Relaxed structures from a DFT study of an O vacancy in amorphous In-Ga-Zn oxide (In:Ga:Zn = 5:1:3)

They can include metastable forms and reference structures, such as a clean host or a free molecule. Learned potentials proposed many of the starting structures, and made any amorphous part.

A periodic cell (Ga8In40O95Zn24, charge +2), relaxed in HSE06:
167
Lattice="12.9704 0 0 0 12.9704 0 0 0 12.9704" pbc="T T T"
O 5.904 4.14 0.132
O 0.258 4.441 0.274
Zn 12.339 10.899 0.301
O 9.776 3.49 0.41
In 11.201 5.006 0.537
O 10.46 10.636 0.652
O 10.501 0.619 0.898
Zn 4.227 4.417 0.947
In 7.829 4.576 0.887
O 3.036 6.035 0.933
In 4.147 7.852 1.042
O 2.175 0.753 1.146
Zn 4.17 0.767 1.098
In 1.093 2.667 1.113
O 5.924 9.063 1.054
O 4.681 11.864 1.075
In 2.807 11.146 1.243
O 7.492 0.958 1.391
Zn 9.256 1.999 1.609
Zn 7.585 7.972 1.553
O 2.667 9.15 1.587
In 6.448 11.001 1.575
O 0.712 11.267 1.754
O 7.48 6.183 2.117
In 0.688 9.022 2.219
Ga 10.197 10.001 2.305
O 8.079 3.427 2.598
O 10.541 5.432 2.589
O 8.563 9.262 2.645
In 11.37 0.253 2.715
O 12.878 1.777 2.655
O 4.734 1.536 2.791
Zn 6.659 2.116 2.764
O 0.806 6.981 2.799
O 4.405 4.478 2.902
O 1.756 3.847 2.955
O 4.437 7.123 2.968
O 11.688 9.141 3.002
In 1.415 0.127 3.055
In 2.616 5.883 3.065
Zn 5.938 5.778 3.243
O 10.202 11.516 3.415
O 6.66 11.711 3.444
O 3.187 12.004 3.441
O 9.785 1.322 3.559
In 12.022 6.33 3.668
In 3.461 2.861 3.825
In 8.41 12.693 3.834
In 8.965 4.829 4.007
O 12.718 12.452 4.187
In 5.041 12.873 4.158
O 1.05 9.752 4.412
In 0.357 3.009 4.477
O 6.815 1.3 4.611
O 1.908 1.494 4.614
O 6.711 7.622 4.575
In 8.46 8.696 4.649
O 6.899 4.852 4.672
In 11.98 10.508 4.745
O 12.121 4.624 4.87
In 4.666 7.916 4.863
Zn 2.642 10.865 4.937
O 2.786 6.746 5.158
O 9.273 6.71 5.303
O 4.184 9.807 5.323
O 12.519 7.205 5.495
In 1.373 8.133 5.633
O 10.32 9.435 5.592
In 10.026 1.692 5.664
O 4.421 2.947 5.654
O 8.926 3.43 5.719
In 6.552 3.107 5.826
O 9.012 12.791 5.82
O 7.633 10.149 5.87
O 12.084 1.883 5.968
In 0.413 0.284 6.149
O 1.501 3.851 6.146
In 7.218 6.308 6.216
Zn 5.775 10.508 6.195
O 5.277 12.465 6.185
Zn 10.767 7.674 6.426
O 2.129 12.067 6.439
O 5.147 6.906 6.646
Zn 7.106 0.232 6.694
In 12.928 5.305 6.729
O 12.33 11.419 6.696
In 9.292 10.929 6.838
Ga 3.043 3.167 6.861
Zn 3.38 6.331 7.24
O 6.891 4.587 7.423
O 1.736 9 7.496
Zn 3.738 12.766 7.51
O 6.958 1.935 7.666
O 9.847 1.678 7.848
Zn 8.575 3.392 7.779
O 2.908 1.625 7.855
In 1.003 10.95 7.908
O 3.592 4.497 8.048
O 1.478 6.236 7.967
O 11.717 7.052 7.978
O 7.731 7.41 8.044
Zn 5.915 8.002 8.141
O 5.494 9.919 8.069
O 7.994 12.075 8.135
O 11.894 4.295 8.204
O 0.209 0.781 8.43
In 11.739 2.306 8.446
O 10.098 10.006 8.471
Zn 5.371 4.6 8.66
O 4.246 7.503 9.044
In 0.565 7.881 9.007
In 3.622 9.551 9.01
O 2.692 11.403 9.067
O 4.955 12.818 9.109
Ga 1.681 1.601 9.204
Zn 8.902 8.677 9.192
Zn 5.95 1.498 9.304
O 9.236 4.419 9.273
Zn 2.011 4.817 9.28
In 9.041 0.476 9.404
Zn 7.932 5.897 9.374
In 6.511 11.296 9.412
In 11.082 5.768 9.531
O 0.175 9.984 9.603
O 1.028 3.227 9.786
In 11.318 10.758 9.981
O 9.43 7.045 10.148
O 6.264 5.351 10.161
O 4.973 2.945 10.331
O 7.226 0.253 10.398
O 10.552 1.804 10.413
O 2.277 8.548 10.408
O 7.673 9.775 10.381
O 12.58 7.009 10.627
Ga 3.557 7.181 10.725
O 4.945 10.451 10.733
O 2.522 1.034 10.775
O 9.935 12.1 10.809
In 3.803 12.221 10.803
O 2.648 5.635 10.898
In 9.455 3.547 11.211
O 10.655 9.269 11.248
Ga 6.286 3.961 11.322
O 11.312 4.54 11.284
Zn 12.871 3.412 11.362
Zn 1.328 9.938 11.388
Ga 3.733 2.284 11.539
O 7.6 2.651 11.525
O 12.573 11.978 11.66
Ga 11.895 8.075 11.947
In 6.222 9.188 11.856
In 11.227 0.579 11.985
Ga 9.159 7.048 11.965
O 4.739 7.702 12.014
O 8.408 5.386 12.06
In 9.066 10.424 12.061
O 2.352 11.441 12.137
Zn 1.228 0.145 12.209
O 4.818 0.894 12.211
In 6.984 0.677 12.396
O 0.052 1.745 12.379
Zn 1.869 5.285 12.578
O 8.148 8.411 12.655
O 7.348 11.407 12.749
O 2.929 3.272 12.87
O 10.766 6.98 12.945
O 0.172 9.087 12.871

A periodic cell (Ga8In40O95Zn24, charge +2), relaxed in r2SCAN:
167
Lattice="12.9704 0 0 0 12.9704 0 0 0 12.9704" pbc="T T T"
O 8.046 1.961 0.095
O 10.721 6.966 0.075
O 7.369 11.195 0.072
O 0.333 4.544 0.244
O 10.637 2.785 0.438
O 10.577 9.946 0.51
Zn 12.228 11.176 0.49
In 11.182 4.918 0.589
Zn 4.131 4.494 0.681
In 7.218 4.227 1.039
O 3.004 6.101 0.95
O 11.042 12.738 1.033
In 1.216 2.737 1.148
In 4.175 7.875 1.177
O 6.006 8.913 1.227
O 2.341 0.642 1.274
Zn 4.348 0.723 1.262
In 2.814 11.179 1.367
Zn 7.642 7.803 1.558
O 4.807 11.794 1.622
Zn 9.331 2.091 1.688
O 2.664 9.143 1.677
O 0.677 11.208 1.876
In 6.618 10.716 2.082
O 7.456 6.043 2.243
In 0.608 9.045 2.199
Ga 10.243 9.801 2.258
O 4.961 4.173 2.431
O 10.546 5.424 2.569
O 8.475 9.299 2.64
O 7.961 3.232 2.66
O 0.587 7.006 2.685
O 0.06 1.835 2.753
In 11.529 0.266 2.91
O 2.002 3.892 2.898
O 4.982 1.35 3.045
In 2.338 5.973 2.978
O 7.136 12.599 2.953
In 1.539 0.244 3.239
O 4.418 7.094 3.212
O 11.518 8.795 3.179
Zn 6.934 1.685 3.267
Zn 5.786 5.695 3.296
O 9.813 1.295 3.405
O 10.44 11.262 3.42
O 2.967 11.76 3.592
In 3.772 2.933 3.706
In 8.864 5.047 3.781
In 11.829 6.535 3.797
In 4.955 12.347 3.924
O 5.637 10.318 4.052
In 8.78 12.492 4.195
O 12.854 12.474 4.344
O 0.919 9.582 4.449
In 0.553 3.035 4.539
O 2.269 1.695 4.581
In 8.763 8.967 4.726
O 12.316 4.684 4.756
O 6.878 5.203 4.791
In 4.963 8.386 4.789
In 11.979 10.433 4.783
O 2.38 6.282 5.059
Zn 2.346 10.797 5.11
O 7.487 1.43 5.158
O 9.439 6.92 5.175
O 9.036 3.777 5.428
O 6.941 8.337 5.364
O 8.15 10.913 5.463
O 4.411 3.627 5.613
In 9.941 1.999 5.652
In 1.447 7.999 5.716
O 10.178 12.898 5.724
O 12.473 7.15 5.78
In 6.905 3.441 5.931
O 3.405 9.248 5.861
Zn 3.875 5.577 5.994
O 10.389 9.51 5.981
Zn 6.317 10.647 6.046
O 5.214 12.441 6.03
O 12.049 2.066 6.084
In 12.95 0.219 6.37
O 1.381 3.686 6.423
In 7.436 6.576 6.373
O 1.939 12.154 6.508
O 5.194 6.805 6.578
Zn 10.773 7.668 6.638
In 12.836 5.145 6.747
Zn 6.825 0.442 6.75
O 12.317 11.212 6.759
Ga 3.07 3.258 6.925
In 9.719 11.316 6.985
Zn 3.685 12.632 7.359
O 6.515 2.197 7.628
O 7.486 4.824 7.592
O 1.534 8.83 7.631
O 5.741 10.057 7.827
O 9.575 1.919 7.933
O 3.49 4.804 7.941
O 7.929 12.241 7.906
O 3.137 1.755 7.987
In 3.697 9.307 8.027
In 0.97 10.876 8.014
O 11.409 4.375 8.15
O 8.054 7.606 8.197
Zn 8.127 3.107 8.45
Zn 4.991 5.979 8.415
O 0.211 0.911 8.491
In 11.596 2.36 8.507
O 0.634 6.051 8.497
O 11.186 7.612 8.503
O 10.598 11.984 8.705
O 2.903 11.106 8.8
Zn 5.122 1.776 8.878
Zn 6.556 8.584 8.863
O 4.885 12.85 8.967
Ga 1.717 1.72 9.232
O 4.64 7.857 9.187
Zn 2.051 4.977 9.303
Zn 7.885 5.825 9.276
In 0.483 7.995 9.298
Zn 9.541 8.255 9.442
In 6.541 11.495 9.354
In 9.185 0.332 9.506
In 11.428 5.791 9.718
O 1.046 3.329 9.81
O 0.178 10.111 9.79
O 6.068 5.747 9.969
O 4.775 2.964 10.335
O 7.833 3.6 10.308
O 7.64 9.68 10.28
In 11.465 11.142 10.348
O 7.316 0.26 10.391
O 9.37 6.446 10.371
O 2.252 8.595 10.42
O 10.569 1.754 10.482
In 3.678 12.002 10.57
O 2.597 0.945 10.74
Ga 3.629 7.447 10.739
Ga 6.096 4.158 10.834
O 2.785 5.812 10.911
O 10.547 9.232 10.915
O 5.284 10.823 10.944
O 12.603 7.077 10.988
O 11.239 4.388 11.29
Zn 12.947 3.445 11.437
O 9.837 12.146 11.358
In 9.394 3.216 11.647
Zn 1.385 9.875 11.561
Ga 3.823 2.132 11.659
O 12.647 12.156 11.766
In 6.237 9.324 12.008
O 4.704 7.907 12.124
In 9.047 10.301 12.062
Ga 9.097 6.679 12.182
Ga 11.707 8.248 12.153
O 2.435 11.414 12.202
Zn 1.353 0.155 12.28
In 11.292 0.832 12.292
In 7.018 0.267 12.401
O 4.96 0.869 12.425
O 0.26 1.792 12.454
Zn 1.706 5.648 12.461
O 5.769 4.373 12.618
O 8.099 8.17 12.627
O 8.84 4.959 12.844
O 2.957 3.152 12.898
O 0.117 9.205 12.936

A periodic cell (Ga8In40O95Zn24, charge +2), relaxed in r2SCAN:
167
Lattice="12.9704 0 0 0 12.9704 0 0 0 12.9704" pbc="T T T"
O 3.035 3.048 0.015
O 0.156 9.18 0.002
O 8.052 1.923 0.087
O 10.724 6.938 0.078
O 7.384 11.161 0.068
O 0.328 4.579 0.22
O 10.636 2.772 0.444
O 10.618 9.932 0.535
Zn 12.249 11.18 0.512
Zn 4.04 4.604 0.579
In 11.183 4.895 0.613
O 2.89 6.177 0.883
O 11.056 12.739 1.044
In 1.223 2.791 1.139
In 7.144 4.251 1.052
Zn 4.352 0.728 1.237
In 4.162 7.887 1.164
O 6.009 8.909 1.24
O 2.349 0.571 1.272
In 2.813 11.199 1.393
Zn 7.651 7.813 1.587
O 4.824 11.8 1.649
Zn 9.316 2.077 1.684
O 2.676 9.164 1.717
O 0.667 11.197 1.911
In 6.628 10.707 2.094
In 0.616 9.049 2.242
O 7.463 6.047 2.25
Ga 10.259 9.822 2.28
O 4.938 4.248 2.354
O 7.945 3.226 2.634
O 10.556 5.403 2.581
O 8.491 9.321 2.641
O 0.081 1.856 2.748
O 0.543 7.019 2.739
In 11.546 0.283 2.918
O 2 3.923 2.888
In 2.317 6.005 2.947
O 4.995 1.378 3.014
O 7.152 12.592 2.96
O 4.401 7.102 3.195
O 11.504 8.81 3.232
In 1.556 0.276 3.255
Zn 6.95 1.671 3.261
Zn 5.785 5.724 3.299
O 9.818 1.294 3.411
O 10.461 11.282 3.438
O 2.972 11.78 3.616
In 3.796 2.982 3.656
In 8.865 5.014 3.761
In 11.773 6.548 3.865
In 4.961 12.373 3.913
O 5.647 10.335 4.081
In 8.789 12.482 4.21
O 12.871 12.499 4.362
In 0.568 3.061 4.54
O 0.929 9.586 4.483
O 2.302 1.741 4.565
In 8.812 8.935 4.727
O 12.308 4.688 4.788
O 6.879 5.163 4.773
In 4.976 8.396 4.771
In 11.992 10.45 4.805
O 2.398 6.283 5.045
O 6.983 8.17 5.145
Zn 2.363 10.801 5.123
O 7.489 1.413 5.155
O 9.553 6.903 5.152
O 9.042 3.756 5.417
O 8.163 10.868 5.464
O 4.419 3.638 5.593
In 9.966 1.991 5.662
In 1.469 7.99 5.729
O 10.177 12.886 5.743
O 12.502 7.142 5.845
In 6.915 3.418 5.926
O 3.423 9.246 5.863
Zn 3.898 5.587 5.975
O 10.411 9.502 6.016
Zn 6.315 10.7 6.033
O 5.218 12.463 6.028
O 12.065 2.063 6.099
In 7.447 6.544 6.347
In 0.004 0.22 6.394
O 1.385 3.687 6.437
O 1.96 12.152 6.531
O 5.218 6.816 6.579
Zn 10.82 7.688 6.708
Zn 6.836 0.445 6.759
In 12.84 5.135 6.779
O 12.347 11.211 6.781
Ga 3.083 3.258 6.908
In 9.719 11.299 6.998
Zn 3.699 12.633 7.374
O 6.523 2.194 7.633
O 7.515 4.807 7.579
O 1.572 8.799 7.662
O 5.781 10.032 7.795
O 9.592 1.902 7.944
O 3.498 4.807 7.931
O 7.941 12.234 7.897
O 3.151 1.759 7.984
In 3.733 9.303 8.022
In 1 10.851 8.029
O 11.401 4.373 8.169
O 8.085 7.592 8.152
Zn 5.001 5.977 8.403
O 0.221 0.908 8.508
In 11.608 2.361 8.526
Zn 8.143 3.092 8.451
O 0.615 6.022 8.57
O 11.224 7.625 8.59
O 10.602 11.934 8.728
Zn 6.582 8.554 8.85
O 2.932 11.087 8.82
Zn 5.125 1.768 8.876
O 4.91 12.836 8.971
Ga 1.734 1.714 9.239
O 4.662 7.853 9.19
Zn 2.084 4.958 9.323
Zn 7.916 5.814 9.253
In 0.528 7.975 9.349
In 6.57 11.467 9.338
In 9.215 0.311 9.519
Zn 9.526 8.268 9.483
O 1.056 3.319 9.815
In 11.461 5.784 9.751
O 0.212 10.086 9.815
O 6.093 5.742 9.942
O 4.785 2.954 10.336
O 7.838 3.586 10.307
O 7.711 9.627 10.255
O 7.345 0.215 10.391
O 9.378 6.446 10.379
In 11.499 11.121 10.371
O 10.578 1.74 10.497
O 2.276 8.566 10.482
In 3.723 11.992 10.594
O 2.614 0.932 10.74
Ga 3.668 7.417 10.748
Ga 6.104 4.159 10.822
O 2.784 5.804 10.936
O 5.316 10.758 10.901
O 10.609 9.198 10.957
O 12.75 7.001 11.128
O 11.234 4.375 11.295
Zn 12.965 3.456 11.444
O 9.868 12.117 11.375
Zn 1.417 9.873 11.596
Ga 3.852 2.105 11.663
In 9.383 3.202 11.663
O 12.677 12.152 11.786
In 6.276 9.297 12.013
O 4.755 7.868 12.128
In 9.087 10.276 12.085
Ga 9.094 6.655 12.194
Ga 11.739 8.227 12.209
O 2.471 11.404 12.213
Zn 1.384 0.159 12.302
In 11.317 0.833 12.305
Zn 1.437 5.962 12.336
In 7.038 0.23 12.399
O 4.965 0.785 12.382
O 0.281 1.803 12.465
O 5.732 4.394 12.592
O 8.121 8.165 12.645
O 8.806 4.941 12.854

A periodic cell (Ga8In40O95Zn24, charge +2), relaxed in HSE06:
167
Lattice="12.9704 0 0 0 12.9704 0 0 0 12.9704" pbc="T T T"
O 8.112 1.917 0.071
O 10.746 6.95 0.067
O 7.383 11.209 0.088
O 0.351 4.526 0.261
O 10.662 2.8 0.443
O 10.56 9.95 0.518
Zn 12.224 11.16 0.487
In 11.2 4.912 0.586
Zn 4.183 4.444 0.735
In 7.284 4.264 1.043
O 3.071 6.082 0.988
O 11.083 12.748 1.033
In 1.224 2.72 1.158
In 4.192 7.883 1.194
O 6.021 8.925 1.225
O 2.35 0.638 1.292
Zn 4.357 0.718 1.297
In 2.815 11.176 1.363
Zn 7.658 7.814 1.556
O 4.797 11.784 1.634
Zn 9.348 2.079 1.679
O 2.677 9.144 1.666
O 0.695 11.183 1.864
In 6.611 10.728 2.079
In 0.629 9.037 2.194
O 7.484 6.046 2.26
Ga 10.262 9.777 2.267
O 4.94 4.164 2.506
O 7.974 3.228 2.642
O 10.574 5.438 2.578
O 0.651 7.006 2.693
O 8.5 9.283 2.668
O 0.077 1.826 2.757
In 11.551 0.265 2.908
O 2.013 3.877 2.912
In 2.383 5.946 2.99
O 7.142 12.591 2.968
O 4.981 1.339 3.088
In 1.554 0.242 3.244
O 4.475 7.108 3.218
O 11.562 8.788 3.161
Zn 6.936 1.692 3.287
Zn 5.818 5.674 3.317
O 9.827 1.265 3.392
O 10.464 11.25 3.414
O 2.975 11.764 3.599
In 3.766 2.914 3.752
In 8.897 5.067 3.798
In 11.903 6.509 3.77
In 4.961 12.335 3.934
O 5.648 10.319 4.042
In 8.801 12.463 4.166
O 12.869 12.47 4.334
In 0.556 3.026 4.54
O 0.92 9.576 4.468
O 2.251 1.683 4.592
In 8.745 8.967 4.746
O 12.345 4.679 4.756
O 6.918 5.198 4.817
In 4.979 8.401 4.778
In 11.989 10.44 4.783
O 2.43 6.312 5.048
Zn 2.357 10.785 5.107
O 7.499 1.465 5.169
O 9.39 6.933 5.207
O 9.101 3.763 5.396
O 6.927 8.371 5.421
O 8.156 10.915 5.458
In 9.963 1.976 5.633
O 4.374 3.636 5.631
In 1.452 7.988 5.706
O 10.148 12.889 5.712
O 12.487 7.128 5.756
O 3.431 9.239 5.863
In 7 3.452 5.955
Zn 3.898 5.58 6.014
O 10.395 9.526 5.965
O 5.234 12.437 6.027
O 12.062 2.027 6.051
Zn 6.331 10.648 6.071
In 0.036 0.22 6.362
O 1.372 3.686 6.422
In 7.433 6.59 6.4
O 1.959 12.143 6.518
O 5.226 6.786 6.617
Zn 10.784 7.669 6.6
O 12.347 11.234 6.746
Zn 6.837 0.462 6.75
In 12.84 5.13 6.751
Ga 3.056 3.279 6.944
In 9.7 11.324 6.972
Zn 3.703 12.631 7.353
O 6.524 2.217 7.634
O 7.584 4.818 7.588
O 1.547 8.811 7.615
O 9.589 1.894 7.942
O 5.737 10.068 7.858
O 7.915 12.23 7.911
O 3.137 1.777 8.001
O 3.478 4.817 7.957
In 3.713 9.29 8.012
In 0.979 10.844 7.994
O 11.449 4.342 8.16
O 8.048 7.614 8.228
O 0.225 0.949 8.485
In 11.587 2.336 8.504
Zn 8.137 3.084 8.487
O 0.637 6.046 8.489
Zn 4.975 5.985 8.453
O 11.198 7.571 8.464
O 10.571 11.929 8.705
O 2.903 11.07 8.792
Zn 5.116 1.789 8.875
Zn 6.563 8.603 8.898
O 4.869 12.856 8.97
O 4.629 7.866 9.21
Ga 1.73 1.735 9.251
Zn 2.05 4.991 9.329
Zn 7.893 5.822 9.28
In 0.484 7.985 9.28
Zn 9.591 8.207 9.422
In 6.525 11.516 9.371
In 9.2 0.3 9.512
In 11.442 5.768 9.709
O 0.16 10.1 9.753
O 1.093 3.333 9.861
O 6.085 5.716 9.973
O 7.856 3.586 10.339
O 7.582 9.712 10.331
In 11.459 11.116 10.342
O 7.34 0.253 10.391
O 4.805 2.95 10.368
O 9.393 6.425 10.371
O 2.224 8.592 10.418
O 10.577 1.728 10.491
In 3.646 11.979 10.542
O 2.62 0.937 10.752
Ga 3.611 7.474 10.759
Ga 6.121 4.145 10.864
O 2.796 5.832 10.932
O 12.573 7.088 10.943
O 10.533 9.221 10.912
O 5.286 10.906 10.997
O 11.254 4.374 11.283
O 9.847 12.115 11.351
Zn 12.955 3.428 11.457
Zn 1.364 9.872 11.558
Ga 3.843 2.122 11.682
In 9.422 3.201 11.658
O 12.642 12.135 11.75
In 6.217 9.369 12.027
O 4.677 7.971 12.138
Ga 11.71 8.234 12.133
In 9.042 10.289 12.066
Ga 9.121 6.682 12.174
O 2.432 11.407 12.196
Zn 1.351 0.14 12.274
In 11.306 0.811 12.285
In 7.032 0.269 12.391
O 5.017 0.935 12.495
O 0.265 1.77 12.47
Zn 1.792 5.577 12.514
O 8.108 8.155 12.627
O 5.816 4.369 12.654
O 8.875 4.961 12.838
O 2.967 3.156 12.912
O 0.103 9.192 12.93

A periodic cell (Ga8In40O95Zn24, charge +2), relaxed in r2SCAN:
167
Lattice="12.9704 0 0 0 12.9704 0 0 0 12.9704" pbc="T T T"
O 2.878 2.996 0.044
O 10.174 2.688 0.065
O 0.219 4.529 0.281
In 11.032 4.701 0.388
Zn 11.983 11.367 0.405
Zn 0.87 6.381 0.539
O 10.534 10.084 0.529
O 7.46 1.554 0.586
Zn 3.763 4.572 0.732
In 7.262 4.165 0.802
O 10.854 0.003 0.929
O 2.749 6.208 1.038
Zn 4.209 0.645 1.2
In 1.089 2.682 1.191
In 4.046 7.877 1.153
O 5.896 8.872 1.251
O 2.206 0.562 1.438
In 2.579 11.266 1.393
O 2.526 9.199 1.518
Zn 9.27 1.88 1.57
Zn 7.543 7.784 1.61
O 0.394 11.034 1.71
O 4.66 11.723 1.662
O 7.371 5.943 2.045
In 6.52 10.701 2.004
In 0.512 8.932 2.135
Ga 10.162 9.774 2.231
Zn 6.832 1.451 2.446
O 10.561 4.992 2.379
O 7.92 3.189 2.515
O 4.348 4.512 2.623
O 0.522 6.826 2.57
O 8.408 9.308 2.605
In 11.492 0.193 2.843
O 12.925 1.814 2.841
O 4.916 1.347 2.905
O 1.774 3.856 2.99
O 11.489 8.725 3.03
O 7.049 12.504 3.012
Zn 5.725 5.732 3.16
In 2.413 5.899 3.236
O 4.297 7.167 3.215
O 10.391 11.274 3.322
In 1.502 0.355 3.44
O 9.751 1.183 3.385
In 8.785 4.916 3.598
In 11.58 6.431 3.566
O 2.859 11.775 3.615
In 3.69 2.883 3.674
In 4.885 12.35 3.868
O 5.615 10.335 4.08
In 8.712 12.386 4.255
O 12.797 12.379 4.325
O 9.623 6.746 4.399
O 0.88 9.476 4.4
O 6.805 4.933 4.55
In 0.457 3.127 4.623
In 11.959 10.401 4.623
O 2.273 1.74 4.731
In 8.805 8.728 4.665
O 6.959 7.911 4.804
In 4.904 8.427 4.761
O 12.492 5.048 4.876
Zn 2.249 10.808 5.113
O 7.701 1.193 5.365
O 9.105 3.728 5.426
O 2.256 6.385 5.353
In 9.926 1.826 5.509
O 4.636 3.096 5.512
O 8.139 10.78 5.542
In 6.782 3.107 5.675
O 10.435 9.456 5.679
O 10.334 12.685 5.744
In 1.539 8.23 5.94
O 3.436 9.418 5.877
Zn 6.258 10.735 5.948
O 12.063 2.006 5.962
O 5.15 12.474 6.043
In 7.074 6.331 6.116
O 1.524 3.687 6.402
In 12.56 12.956 6.412
O 5.075 7.049 6.488
O 1.769 12.147 6.465
Ga 3.213 3.022 6.715
In 0.352 5.401 6.777
O 12.412 10.822 6.846
Zn 6.732 0.444 6.908
Zn 3.483 6.119 7.028
O 12.758 7.528 7.042
In 9.629 11.207 7.091
Zn 3.52 12.825 7.092
O 7.23 4.602 7.238
Zn 11.458 8.858 7.218
Zn 9.073 3.839 7.43
O 9.783 2.013 7.681
O 5.885 9.916 7.686
O 6.264 2.142 7.754
O 1.841 9.137 7.839
O 3.131 1.579 7.872
O 3.835 4.379 7.885
O 7.813 7.358 7.945
O 11.902 4.516 8.086
O 7.896 12.282 8.087
O 1.792 6.16 8.232
Zn 6.017 7.865 8.179
In 3.847 9.636 8.176
In 1.128 11.103 8.209
In 11.79 2.433 8.322
Zn 5.673 4.016 8.292
O 0.251 0.831 8.391
O 10.189 9.635 8.409
O 10.735 12.321 8.59
O 3.206 11.574 8.791
Ga 1.779 1.617 9.111
O 4.366 7.806 9.059
O 9.302 4.44 9.238
Zn 7.897 5.812 9.232
In 0.861 7.846 9.166
In 9.217 0.605 9.315
Zn 8.961 8.534 9.342
In 6.642 11.057 9.32
Zn 2.476 4.681 9.35
Zn 6.106 1.731 9.628
In 11.04 5.628 9.64
O 1.222 3.256 9.787
O 6.224 5.17 9.788
O 0.333 10.088 9.864
In 11.393 10.939 9.955
O 10.788 1.839 10.223
O 5.952 12.825 10.22
O 9.286 6.862 10.266
O 12.241 7.172 10.284
O 7.745 9.67 10.409
O 7.888 1.841 10.542
O 4.704 2.862 10.479
O 5.012 10.269 10.59
O 2.492 0.812 10.672
Ga 3.728 7.3 10.715
O 3.474 5.465 10.837
O 2.141 8.159 10.788
In 3.931 12.035 10.868
In 9.362 3.305 11.046
Ga 5.103 4.608 11.061
O 10.608 9.358 11.065
O 11.348 4.351 11.245
O 9.159 12.4 11.262
Zn 0.164 3.508 11.41
O 12.278 12.131 11.579
Ga 3.622 2 11.68
Zn 1.402 9.648 11.714
Zn 1.09 0.02 11.936
Ga 11.668 8.063 11.867
In 7.2 0.206 12.021
In 6.211 9.212 12.003
In 11.173 0.957 12.1
Ga 8.993 6.737 12.085
O 4.807 7.668 12.137
In 9.034 10.385 12.079
O 2.272 11.354 12.173
O 4.66 0.599 12.336
O 0.2 1.756 12.419
O 8.635 4.915 12.37
O 8.054 8.174 12.691
O 5.5 4.487 12.827
O 10.692 6.812 12.834
O 0.225 8.323 12.903
O 7.173 11.091 12.909
